Relaxed point defects in SnZn2SiAs4 (I-42m)

Each is one defect in a periodic cell, named by the atoms that it adds and removes. Nearby atoms may have rearranged, and its site needn't be the most stable one. Unless it was free, the lattice is the bulk crystal's, which may come from another functional.

Si in place of one Zn atom (As24Si7Sn6Zn11, charge +2), relaxed in r2SCAN+rVV10:
48
Lattice="2.8405 -8.5214 -5.6918 2.8405 8.5214 -5.6918 8.5214 -2.8405 5.6918" pbc="T T T"
Zn 5.684 -2.863 -8.527
Si 5.677 2.837 -8.536
As 4.37 -1.341 -7.17
As 10.063 -1.312 -7.154
As 6.982 1.308 -7.223
As 4.373 4.341 -7.212
As 6.961 -4.381 -7.143
Si 5.688 -5.734 -5.675
Sn 8.516 -2.852 -5.685
Si 5.617 -0.003 -5.686
As 7.023 -6.978 -4.198
As 4.353 -4.381 -4.172
As 10.094 -4.348 -4.217
As 6.964 -1.299 -4.239
As 12.695 -1.309 -4.186
As 4.364 1.31 -4.197
As 10.016 1.294 -4.226
As 6.996 4.362 -4.191
As 4.397 6.922 -4.217
Zn 5.723 -8.55 -2.909
Zn 8.551 -5.644 -2.853
Zn 11.363 -2.85 -2.783
Zn 5.677 -2.812 -2.8
Zn 2.826 0.003 -2.836
Zn 8.479 -0.002 -2.844
Zn 5.663 2.844 -2.82
As 9.832 -7.216 -1.51
As 7.231 -4.131 -1.503
As 4.149 -1.505 -1.482
As 9.796 -1.538 -1.508
As 1.527 1.542 -1.486
As 7.216 1.551 -1.489
As 9.85 4.139 -1.479
Si 8.519 -8.474 -0.009
Sn 11.299 -5.671 -0.008
Sn 5.697 -5.636 -0.008
Si 2.913 -2.852 -0.004
Si 8.506 -2.824 0.005
Sn 11.323 -0.057 0.005
Sn 0.062 -0.044 -0.017
Sn 5.705 0.008 0.003
Si 8.531 2.842 -0.001
As 9.816 -4.123 1.481
As 7.215 -1.533 1.49
As 9.848 1.54 1.466
Zn 8.5 -5.68 2.779
Zn 8.535 0.005 2.822
Zn 5.698 -2.839 2.861

Si in place of one Zn atom (As24Si7Sn6Zn11, charge +1, atomic moments summing to 0.5 μB), relaxed in r2SCAN+rVV10:
48
Lattice="2.8405 -8.5214 -5.6918 2.8405 8.5214 -5.6918 8.5214 -2.8405 5.6918" pbc="T T T"
Zn 5.687 -2.863 -8.528
Si 5.664 2.828 -8.531
As 6.971 1.288 -7.253
As 4.38 -1.328 -7.176
As 10.072 -1.298 -7.152
As 4.381 4.357 -7.219
As 6.953 -4.383 -7.131
Si 5.672 -5.741 -5.673
Sn 8.524 -2.845 -5.688
Si 5.628 0.011 -5.7
As 7.015 -6.977 -4.198
As 4.351 -4.399 -4.157
As 10.098 -4.351 -4.216
As 6.961 -1.292 -4.245
As 12.667 -1.292 -4.185
As 4.375 1.308 -4.197
As 10.031 1.283 -4.221
As 6.981 4.377 -4.186
As 4.417 6.892 -4.222
Zn 5.725 -8.564 -2.92
Zn 8.547 -5.644 -2.855
Zn 5.679 -2.815 -2.806
Zn 11.359 -2.845 -2.779
Zn 2.826 0.003 -2.841
Zn 8.486 -0.003 -2.845
Zn 5.662 2.852 -2.816
Zn 8.532 5.683 -2.825
As 9.819 -7.224 -1.51
As 7.233 -4.126 -1.507
As 4.147 -1.513 -1.485
As 9.79 -1.541 -1.497
As 1.527 1.542 -1.492
As 7.228 1.561 -1.491
As 9.854 4.147 -1.48
Si 8.518 -8.464 0.007
Sn 11.304 -5.679 -0.013
Sn 5.687 -5.642 0
Si 2.923 -2.862 -0.002
Si 8.499 -2.833 0.006
Sn 11.337 -0.051 -0.004
Sn 0.068 -0.038 0.025
Sn 5.706 0.008 -0.004
Si 8.543 2.856 -0.007
As 9.813 -4.124 1.483
As 7.215 -1.539 1.492
As 9.846 1.543 1.46
Zn 8.491 -5.677 2.782
Zn 8.533 0.005 2.82

Sn in place of one Zn atom (As24Si6Sn7Zn11, charge +2), loosely relaxed in r2SCAN+rVV10:
48
Lattice="2.8405 -8.5214 -5.6918 2.8405 8.5214 -5.6918 8.5214 -2.8405 5.6918" pbc="T T T"
Zn 5.679 -2.858 -8.528
As 6.989 -4.372 -7.181
As 4.388 -1.306 -7.189
As 10.049 -1.32 -7.188
As 7.091 1.215 -7.097
As 4.276 4.448 -7.092
Si 5.714 -5.718 -5.724
Sn 8.517 -2.848 -5.691
Si 5.637 -0.026 -5.647
As 4.468 -4.264 -4.291
As 12.585 -1.418 -4.309
As 7.006 -6.977 -4.217
As 10.067 -4.369 -4.222
As 6.989 -1.309 -4.206
As 4.377 1.307 -4.185
As 10.054 1.276 -4.205
As 6.995 4.366 -4.182
As 4.373 6.955 -4.206
Zn 5.728 -8.558 -2.923
Sn 2.84 -5.683 -2.852
Zn 8.53 -5.662 -2.861
Zn 11.324 -2.874 -2.785
Zn 5.709 -2.794 -2.761
Zn 2.835 0.001 -2.835
Zn 8.5 0.006 -2.83
Zn 5.68 2.839 -2.825
As 9.819 -7.216 -1.516
As 7.235 -4.149 -1.486
As 4.138 -1.516 -1.472
As 9.805 -1.532 -1.49
As 1.528 1.545 -1.503
As 7.215 1.542 -1.485
As 9.821 4.122 -1.505
Sn 11.309 -5.642 -0.056
Sn 0.049 -0.066 -0.07
Si 8.491 -8.487 -0.048
Sn 5.728 -5.64 0.045
Si 2.898 -2.826 0.038
Si 8.512 -2.828 0.009
Sn 5.699 0.002 0.002
Si 8.523 2.836 0.001
Sn 11.304 -0.05 0.054
As 9.833 -4.124 1.475
As 7.214 -1.536 1.487
As 9.818 1.546 1.496
Zn 8.494 -5.656 2.77
Zn 8.515 0.001 2.833
Zn 5.695 -2.838 2.854

As in place of one Si atom (As65Si15Sn16Zn32, charge +1), relaxed in r2SCAN+rVV10:
128
Lattice="11.3619 11.3619 0 -11.3619 11.3619 0 0 11.3619 11.3837" pbc="T T T"
Sn -5.679 5.693 0.001
Sn 5.682 5.696 0.001
Si -2.847 8.521 0.008
Si 2.837 8.534 -0.001
Si 8.526 8.532 0.002
Sn -5.68 11.362 0
Sn 0.002 11.377 0.015
Sn 5.683 11.381 0.001
Si -2.836 14.207 0.004
Si 2.849 14.214 0.007
Sn 0.012 17.059 0.006
As 1.529 4.157 1.479
As -1.547 7.219 1.495
As 4.131 7.222 1.486
As -4.157 9.828 1.488
As 1.525 9.828 1.489
As 7.201 9.821 1.487
As -7.223 12.909 1.49
As -1.549 12.9 1.497
As 4.134 12.897 1.495
As 9.814 12.901 1.477
As -4.156 15.508 1.481
As 1.523 15.505 1.487
As 7.204 15.509 1.483
As -1.553 18.579 1.499
As 4.135 18.578 1.49
As 1.526 21.187 1.466
Zn -0.03 2.86 2.82
Zn 2.841 5.683 2.846
Zn -0.003 8.516 2.85
Zn 5.67 8.514 2.847
Zn -8.487 11.318 2.818
Zn 2.842 11.355 2.85
Zn 8.499 11.383 2.823
Zn -5.674 14.194 2.849
Zn 5.679 14.197 2.844
Zn -2.837 17.026 2.849
Zn 2.852 17.028 2.842
Zn 8.518 17.037 2.843
Zn 0.034 19.851 2.825
Zn 5.683 19.867 2.844
Zn -2.837 11.352 2.85
Zn -0.001 14.193 2.851
As -1.329 21.379 4.143
As 1.374 24.077 4.137
As 1.317 6.99 4.208
As -1.291 10.06 4.202
As 4.389 10.061 4.202
As -4.361 12.667 4.209
As 1.318 12.668 4.209
As 6.996 12.674 4.214
As -1.29 15.738 4.202
As 4.393 15.738 4.203
As 10.066 15.745 4.206
As -6.962 15.752 4.186
As -4.368 18.344 4.198
As 1.328 18.339 4.211
As 7 18.348 4.212
As 4.398 21.413 4.205
Si 0 5.695 5.691
Sn -2.838 8.538 5.692
Sn 2.841 8.537 5.694
Si -5.675 11.369 5.692
Si 0 11.37 5.692
Si 5.676 11.369 5.693
Sn -8.492 14.245 5.697
Sn -2.838 14.216 5.695
Sn 2.841 14.216 5.691
Sn 8.495 14.244 5.688
Si 0.001 17.044 5.692
Si -5.679 17.051 5.692
Si 5.68 17.051 5.692
Sn -2.861 19.874 5.703
Sn 2.864 19.874 5.682
As 0 22.745 5.692
As 1.292 10.06 7.182
As -1.317 12.667 7.175
As 4.362 12.667 7.176
As -4.391 15.738 7.181
As 1.291 15.738 7.183
As 6.963 15.751 7.198
As -6.999 18.348 7.172
As -1.326 18.339 7.174
As 4.369 18.344 7.187
As 10.046 18.351 7.175
As -4.397 21.412 7.18
As 1.33 21.379 7.24
As 6.974 21.423 7.183
As 4.368 24.036 7.17
As -1.372 24.078 7.246
As 1.298 27.107 7.177
Zn 0.001 14.192 8.535
Zn 5.674 14.194 8.537
Zn -2.851 17.028 8.544
Zn 2.836 17.027 8.538
Zn 8.522 17.044 8.539
Zn -11.358 19.876 8.535
Zn -5.682 19.866 8.542
Zn 5.692 19.876 8.538
Zn -8.525 22.714 8.534
Zn 8.521 22.717 8.536
Zn 5.685 25.559 8.542
Zn 2.844 28.398 8.542
Zn -0.034 19.851 8.559
Zn -2.873 22.68 8.566
Zn 2.864 22.746 8.562
Zn 0.031 25.585 8.563
As 1.549 12.899 9.887
As -1.521 15.506 9.898
As 4.156 15.509 9.903
As -4.133 18.578 9.895
As 1.554 18.581 9.886
As 7.232 18.583 9.897
As -7.204 21.189 9.895
As -1.524 21.189 9.918
As 4.163 21.185 9.898
As 9.839 21.188 9.896
As -4.138 24.269 9.894
As 1.549 24.263 9.906
As 7.23 24.258 9.89
As -1.527 26.88 9.905
As 4.16 26.872 9.901
As 1.548 29.942 9.888
Sn 0.001 11.376 11.371
Si -2.847 14.214 11.377
Si 2.835 14.207 11.38
Sn -0.009 17.061 11.379
Si -8.513 19.881 11.376

One interstitial Zn atom (As64Si16Sn16Zn33, charge +2), relaxed in r2SCAN+rVV10:
129
Lattice="11.3619 11.3619 0 -11.3619 11.3619 0 0 11.3619 11.3837" pbc="T T T"
Sn 0.001 0.028 0.008
Si 2.815 2.834 0.01
Si -2.837 2.857 0.001
Sn -5.667 5.69 0
Sn -0.008 5.691 0.001
Sn 5.501 5.694 0.004
Si -8.484 8.541 0.005
Si -2.838 8.516 0.001
Si 8.525 8.637 0.003
Sn -5.673 11.356 0.012
Si -2.839 14.103 0.001
Zn -2.835 17.033 0.008
As 1.516 4.149 1.486
As -1.545 7.215 1.495
As 4.081 7.258 1.534
As -4.155 9.811 1.488
As 1.514 9.835 1.493
As 7.197 9.862 1.508
As -7.223 12.893 1.479
As -1.538 12.862 1.509
As 4.144 12.892 1.496
As 9.816 12.908 1.491
As -4.21 15.477 1.455
As 1.576 15.467 1.522
As 7.208 15.508 1.489
As -1.495 18.61 1.458
As 4.146 18.572 1.489
As 1.526 21.19 1.467
Zn -0.01 8.511 2.846
Zn 2.844 11.355 2.845
Zn -0.001 14.175 2.849
Zn 5.689 14.19 2.844
Zn 8.529 17.031 2.844
Zn 2.846 22.71 2.849
Zn 5.674 8.532 2.851
Zn -2.845 11.323 2.858
Zn -5.756 14.146 2.939
Zn -8.551 17.028 2.863
Zn -2.838 17.041 2.904
Zn 2.885 17.03 2.863
Zn 0.081 19.914 2.931
Zn 5.68 19.865 2.855
Zn -2.825 22.741 2.861
Zn -0.003 25.556 2.852
As 1.305 6.996 4.22
As -1.29 10.053 4.212
As 4.383 10.067 4.207
As -4.354 12.653 4.217
As 1.325 12.666 4.211
As 7.001 12.674 4.219
As -1.286 15.726 4.188
As 4.411 15.728 4.215
As 10.069 15.739 4.207
As -6.99 15.759 4.216
As 1.339 18.32 4.218
As 7.007 18.343 4.213
As -4.377 18.364 4.2
As -1.298 21.425 4.206
As 4.39 21.414 4.201
As 1.319 24.026 4.203
Si -0.003 5.686 5.691
Sn -2.838 8.528 5.691
Sn 2.843 8.535 5.692
Si 0.002 11.371 5.692
Si 5.685 11.372 5.694
Sn -2.84 14.215 5.692
Sn 2.843 14.216 5.692
Sn 8.528 14.215 5.693
Si -5.671 17.048 5.696
Si -0.009 17.048 5.691
Si 5.697 17.046 5.696
Sn -2.836 19.891 5.694
Sn 2.845 19.894 5.693
Si 0.016 22.725 5.693
Si 5.673 22.723 5.697
Sn 2.845 25.56 5.694
As 1.304 10.066 7.177
As -1.314 12.676 7.168
As 4.36 12.667 7.174
As -4.38 15.738 7.179
As 1.279 15.73 7.17
As 6.975 15.724 7.197
As -1.32 18.345 7.174
As 4.349 18.321 7.168
As -6.982 18.359 7.166
As 10.062 18.363 7.186
As -4.385 21.414 7.173
As 1.299 21.412 7.185
As 6.988 21.422 7.181
As -1.321 24.018 7.171
As 4.369 24.026 7.184
As 1.317 27.12 7.169
Zn 0.081 25.51 8.45
Zn 0.014 8.53 8.533
Zn -2.846 11.378 8.526
Zn -5.67 14.193 8.533
Zn 0 14.192 8.54
Zn -8.485 17.027 8.522
Zn -2.842 17.031 8.541
Zn 2.803 17.032 8.524
Zn 8.527 17.037 8.484
Zn -5.667 19.874 8.538
Zn 0.005 19.867 8.532
Zn 5.609 19.912 8.457
Zn -8.52 22.717 8.539
Zn -2.831 22.686 8.526
Zn 2.842 22.707 8.536
Zn -5.677 25.539 8.535
As 1.544 12.893 9.89
As -1.521 15.507 9.896
As 4.11 15.467 9.865
As -4.131 18.578 9.89
As 1.541 18.574 9.896
As 7.187 18.609 9.929
As -7.191 21.198 9.892
As -1.524 21.174 9.898
As 4.163 21.188 9.92
As 9.853 21.221 9.879
As -4.138 24.226 9.873
As 1.55 24.254 9.906
As 7.236 24.27 9.894
As -1.467 26.837 9.932
As 4.171 26.87 9.9
As 1.609 29.983 9.851
Si 2.81 19.903 11.382
Sn -0.001 22.717 11.373
Sn 5.688 22.753 11.379
Si 2.872 25.557 11.377
Sn 0.189 28.417 11.381

Zn in place of one Si atom (As64Si15Sn16Zn33, charge -2), relaxed in r2SCAN+rVV10:
128
Lattice="11.3619 11.3619 0 -11.3619 11.3619 0 0 11.3619 11.3837" pbc="T T T"
Si -2.83 2.841 0.005
Sn -5.677 5.698 0
Sn 0.015 5.691 0.002
Sn 5.684 5.687 -0.001
Si -8.527 8.539 0.006
Si 8.519 8.518 0
Sn -5.679 11.392 0.001
Sn 5.686 11.368 0.002
Si -8.518 14.208 0.006
Sn -0.007 17.054 -0.001
Sn 0 22.736 0.033
As 1.518 4.148 1.478
As -1.55 7.213 1.486
As 4.133 7.208 1.494
As -4.162 9.823 1.479
As 1.522 9.827 1.472
As 7.195 9.826 1.47
As -7.228 12.889 1.487
As -1.541 12.89 1.478
As 4.138 12.904 1.489
As 9.807 12.903 1.515
As -4.157 15.499 1.483
As 1.529 15.511 1.482
As 7.207 15.508 1.484
As -1.543 18.569 1.479
As 4.131 18.582 1.494
As 1.526 21.185 1.508
Zn 0.003 8.507 2.84
Zn 2.846 11.349 2.838
Zn -2.84 11.352 2.839
Zn -5.695 14.196 2.848
Zn -0.003 14.194 2.839
Zn -2.847 17.038 2.844
Zn -5.675 19.862 2.846
Zn -8.525 11.389 2.87
Zn -11.324 14.189 2.864
Zn 5.69 14.185 2.859
Zn -8.512 17.017 2.851
Zn 2.832 17.044 2.86
Zn 8.534 17.027 2.859
Zn -0.045 19.878 2.859
Zn 5.671 19.885 2.859
Zn -2.837 22.67 2.855
As 1.321 6.98 4.208
As -1.291 10.053 4.199
As 4.393 10.055 4.197
As -4.366 12.664 4.208
As 1.32 12.666 4.206
As 7.017 12.669 4.213
As -6.964 15.743 4.219
As -1.293 15.74 4.198
As 4.389 15.739 4.197
As 10.067 15.724 4.21
As -4.372 18.336 4.22
As 6.999 18.348 4.205
As 1.318 18.366 4.217
As -1.312 21.404 4.17
As 4.373 21.413 4.215
As 1.338 24.053 4.185
Sn -8.537 14.189 5.639
Sn -2.813 19.917 5.627
Sn -2.84 8.529 5.695
Sn 2.848 8.529 5.689
Si 0.001 11.365 5.691
Sn -2.841 14.215 5.686
Sn 2.845 14.215 5.693
Si -5.678 17.047 5.69
Si 5.682 17.047 5.692
Si 0.001 17.061 5.689
Si -5.663 22.727 5.687
Zn 0.006 22.726 5.696
Si 5.668 22.726 5.694
Sn -2.816 25.55 5.747
Si 0.004 28.393 5.693
Sn 2.817 19.916 5.753
As 1.296 10.055 7.183
As -1.318 12.666 7.174
As 4.371 12.666 7.172
As -4.384 15.739 7.184
As 1.294 15.74 7.181
As 6.97 15.743 7.163
As -6.993 18.348 7.178
As 4.375 18.336 7.16
As 10.047 18.342 7.175
As -1.317 18.366 7.16
As -4.367 21.416 7.167
As 1.319 21.401 7.217
As 6.972 21.415 7.185
As 4.351 24.026 7.17
As -1.33 24.051 7.201
As 1.301 27.084 7.175
Zn 0.004 14.195 8.542
Zn -2.829 17.046 8.522
Zn 2.848 17.039 8.537
Zn -5.667 19.887 8.523
Zn 0.045 19.873 8.521
Zn 5.679 19.859 8.536
Zn -8.518 22.717 8.543
Zn 2.845 22.664 8.533
Zn 8.518 22.71 8.544
Zn -2.833 22.752 8.516
Zn -0.032 25.548 8.525
Zn 5.677 25.545 8.523
Zn -5.665 25.559 8.535
Zn -2.844 28.379 8.534
Zn 2.833 28.389 8.526
Zn 0.002 31.232 8.544
As 1.544 12.893 9.902
As -1.525 15.515 9.9
As 4.16 15.501 9.898
As -4.128 18.583 9.888
As 1.547 18.569 9.904
As 7.234 18.569 9.888
As -7.195 21.188 9.902
As -1.521 21.184 9.872
As 4.177 21.187 9.915
As 9.844 21.191 9.91
As -4.133 24.251 9.895
As 1.562 24.261 9.868
As 7.229 24.265 9.893
As -1.511 26.872 9.907
As 4.162 26.869 9.898
As 1.556 29.937 9.895
Sn 0.007 22.734 11.349
Si -2.829 19.899 11.375
Si 2.849 19.881 11.382
Si -2.84 25.569 11.376
Si 2.836 25.564 11.377
